Relaxed structures: Fd-3m LuIr2(110) on F-43m CdS(110)

2 cells of LuIr2(110) on 3 of CdS(110), with [001] along [1-1-2]; the film is strained by −3.4% and −3.4% in the plane and +3.3% along its normal. The learned potential PET-MAD placed the film on the substrate, for up to three pairs of terminations. DFT then relaxed up to 6 Å on each side of the interface, with the rest of the substrate held and the rest of the film rigid, and the same atoms of each slab alone.

The interface (33 Cd, 40 Ir, 20 Lu and 33 S atoms), relaxed in r2SCAN+rVV10:
126
Lattice="4.1451 5.862 0 -8.2902 5.862 0 0 0 48" pbc="T T F"
S -2.065 1.59 6.715
S -6.21 7.452 6.715
S -2.065 7.452 6.715
Cd 0.007 0.443 7.364
Cd -4.138 6.305 7.364
Cd 0.007 6.305 7.364
Cd -2.067 2.965 8.812
Cd 2.078 2.965 8.812
Cd -2.067 8.827 8.812
S -4.14 4.418 8.981
S 0.005 4.418 8.981
S -4.14 10.28 8.981
Cd 0.003 0.048 11.047
S -2.069 1.511 10.953
Cd -4.142 5.91 11.047
Cd 0.003 5.91 11.047
S -6.214 7.373 10.953
S -2.069 7.373 10.953
Cd -2.072 2.931 13.057
Cd 2.072 2.931 13.057
S -4.145 4.396 13.057
S 0 4.397 13.057
Cd -2.072 8.793 13.057
S -4.145 10.258 13.057
Cd 0 0 15.129
S -2.073 1.466 15.129
Cd -4.145 5.862 15.129
Cd 0 5.862 15.129
S -6.218 7.327 15.129
S -2.073 7.328 15.129
Cd -2.072 2.931 17.202
Cd 2.072 2.931 17.202
S -4.145 4.396 17.202
S 0 4.397 17.202
Cd -2.072 8.793 17.202
S -4.145 10.258 17.202
Cd 0 0 19.275
S -2.073 1.466 19.275
Cd -4.145 5.862 19.275
Cd 0 5.862 19.275
S -6.218 7.327 19.275
S -2.073 7.328 19.275
Cd -2.072 2.931 21.347
Cd 2.072 2.931 21.347
S -4.145 4.396 21.347
S 0 4.397 21.347
Cd -2.072 8.793 21.347
S -4.145 10.258 21.347
Cd -0.021 0.04 23.371
Cd -4.096 5.902 23.404
S -6.219 7.296 23.369
S 2.026 7.293 23.439
S -2.026 7.355 23.398
Cd -0.036 5.794 23.476
Cd -1.973 9.093 25.252
S -4.247 10.182 25.349
Cd 2.004 2.864 25.491
S -3.955 4.477 25.483
Cd -2.116 2.756 25.577
S -0.057 4.301 25.557
S -6.168 6.695 26.982
S -1.816 7.602 27.27
Cd -4.208 11.207 27.619
Cd -3.772 5.834 27.729
Cd -0.476 5.338 27.819
S -2.325 1.801 28.026
Ir -6.442 6.723 29.237
Ir -2.475 3.743 29.31
Ir 1.935 5.591 29.291
Ir -2.325 8.459 29.316
Ir 1.81 3.218 30.274
Lu -0.681 1.815 30.35
Ir -2.453 6.111 30.372
Lu 0.144 7.526 30.4
Lu -4.941 4.691 30.539
Ir -0.291 4.693 30.517
Ir -4.44 7.644 30.614
Lu -3.942 10.492 30.575
Ir -2.309 4.067 31.979
Ir 1.75 5.264 31.965
Ir -6.488 6.946 31.973
Ir -2.361 8.301 31.986
Ir -2.345 1.727 33.089
Ir -0.288 0.255 33.219
Ir -4.401 3.186 33.236
Lu 0.218 3.172 33.209
Ir -6.464 4.69 33.2
Lu -3.898 6.144 33.236
Lu -0.766 6.162 33.226
Lu -4.94 9.062 33.258
Ir -2.328 3.901 34.626
Ir 1.783 5.438 34.627
Ir -6.535 6.826 34.67
Ir -2.317 8.403 34.676
Lu -0.788 1.756 35.969
Ir 1.795 3.209 35.97
Lu -4.933 4.687 35.969
Ir -0.277 4.675 35.97
Ir -2.35 6.14 35.97
Ir -4.422 7.606 35.97
Lu 0.233 7.596 35.969
Lu -3.912 10.527 35.969
Ir -2.352 3.934 37.321
Ir 1.801 5.414 37.318
Ir -6.497 6.865 37.321
Ir -2.344 8.345 37.318
Lu 0.241 3.202 38.599
Lu -3.904 6.133 38.599
Lu -0.79 6.142 38.597
Lu -4.935 9.072 38.597
Ir -0.273 0.269 38.663
Ir -2.339 1.745 38.674
Ir -4.418 3.2 38.663
Ir -6.484 4.676 38.674
Ir -2.353 3.935 40.076
Ir 1.8 5.41 40.073
Ir -6.498 6.866 40.076
Ir -2.345 8.341 40.073
Lu -0.715 1.849 41.217
Lu -4.859 4.78 41.217
Lu 0.166 7.494 41.21
Lu -3.979 10.425 41.21
Ir 1.805 3.206 41.304
Ir -0.272 4.664 41.297
Ir -2.34 6.137 41.304
Ir -4.417 7.595 41.297

The strained slab of Fd-3m LuIr2(110) alone (40 Ir and 20 Lu atoms), relaxed in r2SCAN+rVV10:
60
Lattice="4.1451 5.862 0 -8.2902 5.862 0 0 0 25.6" pbc="T T F"
Ir -2.543 3.774 6.844
Ir 1.918 5.683 6.844
Ir -6.689 6.705 6.844
Ir -2.228 8.614 6.844
Lu -0.783 1.868 7.921
Ir 1.76 3.263 7.878
Ir -0.313 4.728 7.856
Lu -4.928 4.799 7.92
Ir -2.385 6.194 7.878
Lu 0.155 7.588 7.921
Ir -4.458 7.659 7.856
Lu -3.99 10.52 7.92
Ir -2.328 4.065 9.425
Ir 1.7 5.391 9.425
Ir -6.473 6.996 9.425
Ir -2.446 8.322 9.425
Ir -0.314 0.333 10.626
Ir -4.46 3.264 10.625
Ir -2.388 1.797 10.656
Lu 0.199 3.256 10.679
Ir -6.533 4.728 10.656
Lu -3.946 6.187 10.679
Lu -0.83 6.202 10.679
Lu -4.975 9.133 10.679
Ir -2.411 3.973 12.101
Ir 1.779 5.485 12.099
Ir -6.556 6.903 12.101
Ir -2.366 8.416 12.099
Lu -0.826 1.81 13.42
Ir 1.757 3.263 13.421
Lu -4.971 4.741 13.42
Ir -0.315 4.729 13.421
Ir -2.388 6.194 13.421
Ir -4.46 7.66 13.421
Lu 0.194 7.65 13.42
Lu -3.951 10.581 13.42
Ir -2.39 3.989 14.772
Ir 1.763 5.468 14.769
Ir -6.535 6.92 14.772
Ir -2.382 8.399 14.769
Lu -0.829 6.196 16.048
Lu -4.974 9.127 16.048
Ir -0.312 0.324 16.114
Ir -2.377 1.799 16.124
Ir -4.457 3.255 16.114
Lu 0.203 3.257 16.05
Ir -6.522 4.73 16.124
Lu -3.942 6.188 16.05
Ir -2.391 3.99 17.526
Ir 1.761 5.464 17.523
Ir -6.536 6.921 17.526
Ir -2.384 8.395 17.523
Lu -0.753 1.903 18.668
Ir -0.311 4.719 18.747
Lu -4.898 4.834 18.668
Lu 0.128 7.549 18.661
Ir -4.456 7.65 18.747
Lu -4.017 10.48 18.661
Ir 1.767 3.261 18.754
Ir -2.378 6.192 18.754

The interface (33 Cd, 40 Ir, 20 Lu and 33 S atoms), relaxed in r2SCAN+rVV10:
126
Lattice="4.1451 5.862 0 -8.2902 5.862 0 0 0 50.4" pbc="T T F"
S -2.065 1.59 7.583
S -6.21 7.452 7.583
S -2.065 7.452 7.583
Cd 0.007 0.443 8.232
Cd -4.138 6.305 8.232
Cd 0.007 6.305 8.232
Cd -2.067 2.965 9.68
Cd 2.078 2.965 9.68
Cd -2.067 8.827 9.68
S -4.14 4.418 9.849
S 0.005 4.418 9.849
S -4.14 10.28 9.849
S -2.069 1.511 11.82
S -6.214 7.373 11.82
S -2.069 7.373 11.82
Cd 0.003 0.048 11.915
Cd -4.142 5.91 11.915
Cd 0.003 5.91 11.915
Cd -2.072 2.931 13.925
Cd 2.072 2.931 13.925
S -4.145 4.396 13.925
S 0 4.397 13.925
Cd -2.072 8.793 13.925
S -4.145 10.258 13.925
Cd 0 0 15.997
S -2.073 1.466 15.997
Cd -4.145 5.862 15.997
Cd 0 5.862 15.997
S -6.218 7.327 15.997
S -2.073 7.328 15.997
Cd -2.072 2.931 18.07
Cd 2.072 2.931 18.07
S -4.145 4.396 18.07
S 0 4.397 18.07
Cd -2.072 8.793 18.07
S -4.145 10.258 18.07
Cd 0 0 20.142
S -2.073 1.466 20.142
Cd -4.145 5.862 20.142
Cd 0 5.862 20.142
S -6.218 7.327 20.142
S -2.073 7.328 20.142
Cd -2.072 2.931 22.215
Cd 2.072 2.931 22.215
S -4.145 4.396 22.215
S 0 4.397 22.215
Cd -2.072 8.793 22.215
S -4.145 10.258 22.215
Cd -0.016 5.989 24.147
Cd -8.196 5.937 24.215
Cd -4.164 5.934 24.221
S -2.041 1.444 24.27
S -2.096 7.378 24.339
S -6.168 7.431 24.446
S 0.047 4.202 25.903
S -4.165 4.256 26.139
S -4.115 10.318 26.271
Cd -2.087 2.882 26.352
Cd -2.149 8.748 26.526
Cd -6.144 8.854 26.719
Cd 0.162 5.627 27.903
Cd -7.969 5.85 28.333
Cd -4.359 5.2 28.391
S -2.204 7.044 28.51
S -1.109 2.573 28.687
S -5.829 8.207 29.351
Ir 1.979 6.276 29.648
Ir -2.11 9.162 29.551
Ir -6.148 5.865 30.358
Lu 0.55 3.984 30.636
Ir -2.054 2.884 30.773
Lu -3.654 7.161 30.824
Lu -0.406 7.268 30.759
Lu -4.601 10.188 30.879
Ir -4.12 4.319 30.969
Ir -0.002 1.208 31.077
Ir -2.087 4.991 32.239
Ir -2.094 9.661 32.194
Ir 1.975 6.629 32.288
Ir -6.221 7.778 32.29
Ir 2.041 4.295 33.32
Ir -2.051 7.313 33.309
Lu -0.539 2.895 33.546
Lu -3.68 2.848 33.59
Lu -7.818 5.778 33.6
Lu -4.657 5.814 33.593
Ir -0.02 5.778 33.631
Ir -4.144 8.73 33.561
Ir -2.116 5.161 34.929
Ir 2.1 6.497 34.896
Ir -6.213 8.057 34.939
Ir -2.066 9.47 34.87
Ir -0.015 1.416 36.267
Ir -2.087 2.88 36.267
Ir -4.16 4.346 36.267
Lu 0.495 4.335 36.266
Ir -6.232 5.811 36.267
Lu -3.651 7.266 36.266
Lu -0.526 7.288 36.266
Lu -4.671 10.219 36.266
Ir -2.084 5.083 37.622
Ir 2.047 6.524 37.576
Ir -6.229 8.014 37.622
Ir -2.098 9.455 37.576
Lu -3.646 2.873 38.956
Lu -0.507 2.915 38.958
Ir 2.057 4.334 38.982
Lu -7.792 5.803 38.956
Lu -4.652 5.846 38.958
Ir -0.021 5.803 38.976
Ir -2.088 7.265 38.982
Ir -4.166 8.734 38.976
Ir 2.094 6.593 40.192
Ir -2.052 9.524 40.192
Ir -2.06 5.105 40.427
Ir -6.205 8.036 40.427
Ir -0.02 1.374 41.569
Ir -2.103 2.852 41.573
Ir -4.165 4.305 41.569
Ir -6.248 5.783 41.573
Lu 0.425 4.225 41.724
Lu -3.72 7.156 41.724
Lu -0.483 7.34 41.742
Lu -4.628 10.271 41.742
Ir 1.9 6.301 42.785
Ir -2.245 9.232 42.785

The strained slab of Fd-3m LuIr2(110) alone (40 Ir and 20 Lu atoms), relaxed in r2SCAN+rVV10:
60
Lattice="4.1451 5.862 0 -8.2902 5.862 0 0 0 26.88" pbc="T T F"
Ir 1.904 6.288 6.885
Ir -2.241 9.219 6.885
Lu -0.432 7.38 7.973
Lu -4.577 10.312 7.973
Ir 0.012 1.413 8.076
Ir -2.062 2.878 8.078
Ir -4.133 4.344 8.076
Lu 0.486 4.281 8.085
Ir -6.207 5.809 8.078
Lu -3.659 7.212 8.084
Ir -2.056 5.085 9.329
Ir -6.201 8.016 9.329
Ir 2.124 6.593 9.466
Ir -2.021 9.524 9.466
Lu -3.619 2.873 10.742
Lu -0.489 2.902 10.74
Ir 2.102 4.361 10.733
Lu -7.764 5.804 10.742
Lu -4.634 5.833 10.74
Ir 0.022 5.835 10.723
Ir -2.044 7.292 10.733
Ir -4.123 8.765 10.723
Ir -2.072 5.057 12.042
Ir -6.217 7.988 12.042
Ir 2.113 6.585 12.077
Ir -2.033 9.516 12.077
Ir 0.022 1.428 13.454
Ir -2.05 2.893 13.454
Lu 0.532 4.348 13.454
Ir -4.122 4.359 13.454
Ir -6.195 5.824 13.454
Lu -3.613 7.279 13.454
Lu -0.489 7.301 13.454
Lu -4.634 10.232 13.454
Ir -2.047 5.096 14.81
Ir 2.084 6.537 14.763
Ir -6.192 8.027 14.81
Ir -2.061 9.468 14.763
Lu -3.609 2.885 16.143
Lu -0.47 2.928 16.145
Lu -7.755 5.816 16.143
Lu -4.615 5.859 16.145
Ir 2.095 4.347 16.169
Ir 0.016 5.816 16.163
Ir -2.05 7.278 16.169
Ir -4.129 8.747 16.163
Ir 2.131 6.605 17.38
Ir -2.014 9.536 17.38
Ir -2.023 5.118 17.614
Ir -6.168 8.049 17.614
Ir 0.017 1.387 18.756
Ir -2.066 2.865 18.76
Ir -4.128 4.318 18.756
Ir -6.211 5.796 18.76
Lu 0.462 4.238 18.911
Lu -3.683 7.169 18.911
Lu -0.445 7.353 18.929
Lu -4.59 10.284 18.929
Ir 1.937 6.314 19.972
Ir -2.208 9.245 19.972

The interface (33 Cd, 40 Ir, 20 Lu and 33 S atoms), relaxed in r2SCAN+rVV10:
126
Lattice="4.1451 5.862 0 -8.2902 5.862 0 0 0 48" pbc="T T F"
S -2.065 1.59 6.506
S -6.21 7.452 6.506
S -2.065 7.452 6.506
Cd 0.007 0.443 7.154
Cd -4.138 6.305 7.154
Cd 0.007 6.305 7.154
Cd -2.067 2.965 8.603
Cd 2.078 2.965 8.603
Cd -2.067 8.827 8.603
S -4.14 4.418 8.772
S 0.005 4.418 8.772
S -4.14 10.28 8.772
S -2.069 1.511 10.743
S -6.214 7.373 10.743
S -2.069 7.373 10.743
Cd 0.003 0.048 10.837
Cd -4.142 5.91 10.837
Cd 0.003 5.91 10.837
Cd -2.072 2.931 12.847
Cd 2.072 2.931 12.847
S -4.145 4.396 12.847
S 0 4.397 12.847
Cd -2.072 8.793 12.847
S -4.145 10.258 12.847
Cd 0 0 14.92
S -2.073 1.466 14.92
Cd -4.145 5.862 14.92
Cd 0 5.862 14.92
S -6.218 7.327 14.92
S -2.073 7.328 14.92
Cd -2.072 2.931 16.992
Cd 2.072 2.931 16.992
S -4.145 4.396 16.992
S 0 4.397 16.992
Cd -2.072 8.793 16.992
S -4.145 10.258 16.992
Cd 0 0 19.065
S -2.073 1.466 19.065
Cd -4.145 5.862 19.065
Cd 0 5.862 19.065
S -6.218 7.327 19.065
S -2.073 7.328 19.065
Cd -2.072 2.931 21.138
Cd 2.072 2.931 21.138
S -4.145 4.396 21.138
S 0 4.397 21.138
Cd -2.072 8.793 21.138
S -4.145 10.258 21.138
Cd -0.036 5.842 23.245
Cd -8.289 5.86 23.218
Cd -4.096 5.886 23.165
S -6.197 7.286 23.151
S 2.051 7.276 23.171
S -2.059 7.366 23.243
Cd -6.151 8.87 25.073
Cd -2.091 2.876 25.219
S -4.126 4.4 25.192
S -0.013 4.321 25.284
Cd -2.064 8.838 25.317
S -4.117 10.343 25.34
Cd -4.198 5.772 27.274
S -2.142 1.621 27.427
S -6.216 7.649 27.382
S -2.165 7.456 27.453
Cd -4.359 11.313 27.722
Cd 0.231 4.019 27.841
Ir -6.173 6.084 29.244
Ir -2.094 3.096 29.26
Lu -2.37 9.111 29.518
Lu -1.695 5.988 29.581
Lu -5.685 8.905 29.648
Ir -4.097 4.6 29.744
Lu 1.591 6.167 29.668
Ir 0.023 1.668 29.814
Ir -0.125 3.957 30.807
Ir -4.003 11.089 30.783
Ir -4.278 6.779 30.907
Ir 0.149 8.284 30.891
Ir 2.085 4.602 32.006
Ir -2.063 7.538 32.005
Lu -1.523 1.657 32.276
Lu -5.721 4.58 32.299
Lu -2.547 4.629 32.319
Ir 0.028 6.085 32.331
Lu -6.741 7.557 32.269
Ir -4.138 8.988 32.338
Ir 0.041 3.846 33.537
Ir -4.162 11.225 33.532
Ir -4.087 6.766 33.554
Ir -0.04 8.302 33.557
Ir 0.011 1.674 34.935
Ir -2.061 3.14 34.936
Ir -4.134 4.605 34.935
Ir -6.206 6.071 34.936
Lu -1.552 6.061 34.935
Lu 1.573 6.083 34.935
Lu -5.697 8.992 34.935
Lu -2.572 9.014 34.935
Ir 0.012 3.872 36.292
Ir -4.133 6.803 36.292
Ir 0.01 8.27 36.291
Ir -4.135 11.201 36.291
Lu -1.553 1.662 37.66
Lu -5.698 4.593 37.66
Lu -2.573 4.617 37.659
Ir 2.086 4.606 37.671
Ir 0.013 6.071 37.677
Lu -6.718 7.548 37.659
Ir -2.059 7.537 37.671
Ir -4.133 9.002 37.677
Ir -0.031 3.808 38.936
Ir -4.176 6.739 38.936
Ir 0.059 8.329 38.939
Ir -4.086 11.261 38.939
Ir 0.018 1.673 40.433
Ir -2.054 3.136 40.422
Ir -4.127 4.604 40.433
Ir -6.199 6.067 40.422
Lu -1.589 6.003 40.456
Lu 1.616 6.136 40.456
Lu -5.734 8.934 40.456
Lu -2.53 9.067 40.456
Ir 0.167 4.083 41.521
Ir -3.978 7.014 41.521
Ir -0.131 8.054 41.522
Ir -4.276 10.985 41.522

The strained slab of Fd-3m LuIr2(110) alone (40 Ir and 20 Lu atoms), relaxed in r2SCAN+rVV10:
60
Lattice="4.1451 5.862 0 -8.2902 5.862 0 0 0 25.6" pbc="T T F"
Ir 0.015 1.684 6.833
Ir -2.059 3.147 6.835
Ir -4.13 4.615 6.833
Ir -6.204 6.078 6.835
Lu -1.611 5.981 6.938
Lu 1.638 6.178 6.938
Lu -5.756 8.912 6.938
Lu -2.507 9.109 6.938
Ir 0.01 3.877 8.062
Ir -4.135 6.808 8.062
Ir 0.015 8.283 8.063
Ir -4.13 11.214 8.063
Lu -1.543 1.683 9.532
Lu -5.688 4.614 9.532
Lu -2.578 4.616 9.532
Ir 2.085 4.614 9.456
Ir 0.012 6.08 9.451
Lu -6.723 7.547 9.532
Ir -2.06 7.545 9.456
Ir -4.133 9.011 9.451
Ir -0.013 3.847 10.765
Ir -4.158 6.778 10.765
Ir 0.037 8.313 10.766
Ir -4.108 11.244 10.766
Ir 0.011 1.683 12.177
Ir -2.06 3.149 12.177
Ir -4.134 4.614 12.177
Ir -6.205 6.08 12.177
Lu -1.551 6.07 12.176
Lu 1.574 6.092 12.176
Lu -5.696 9.001 12.176
Lu -2.571 9.023 12.176
Ir 0.013 3.881 13.533
Ir -4.132 6.812 13.533
Ir 0.01 8.279 13.533
Ir -4.135 11.21 13.533
Lu -1.553 1.672 14.902
Lu -5.698 4.603 14.902
Lu -2.572 4.627 14.9
Ir 2.087 4.615 14.912
Ir 0.013 6.08 14.919
Ir -2.058 7.546 14.912
Lu -6.717 7.558 14.9
Ir -4.132 9.011 14.919
Ir -0.031 3.818 16.177
Ir -4.176 6.748 16.177
Ir 0.059 8.339 16.18
Ir -4.086 11.27 16.18
Ir 0.019 1.682 17.675
Ir -2.053 3.145 17.663
Ir -4.126 4.613 17.675
Lu -1.588 6.013 17.698
Ir -6.198 6.076 17.663
Lu 1.616 6.145 17.698
Lu -5.733 8.944 17.698
Lu -2.529 9.076 17.698
Ir 0.168 4.092 18.762
Ir -3.977 7.023 18.762
Ir -0.131 8.063 18.764
Ir -4.276 10.994 18.764
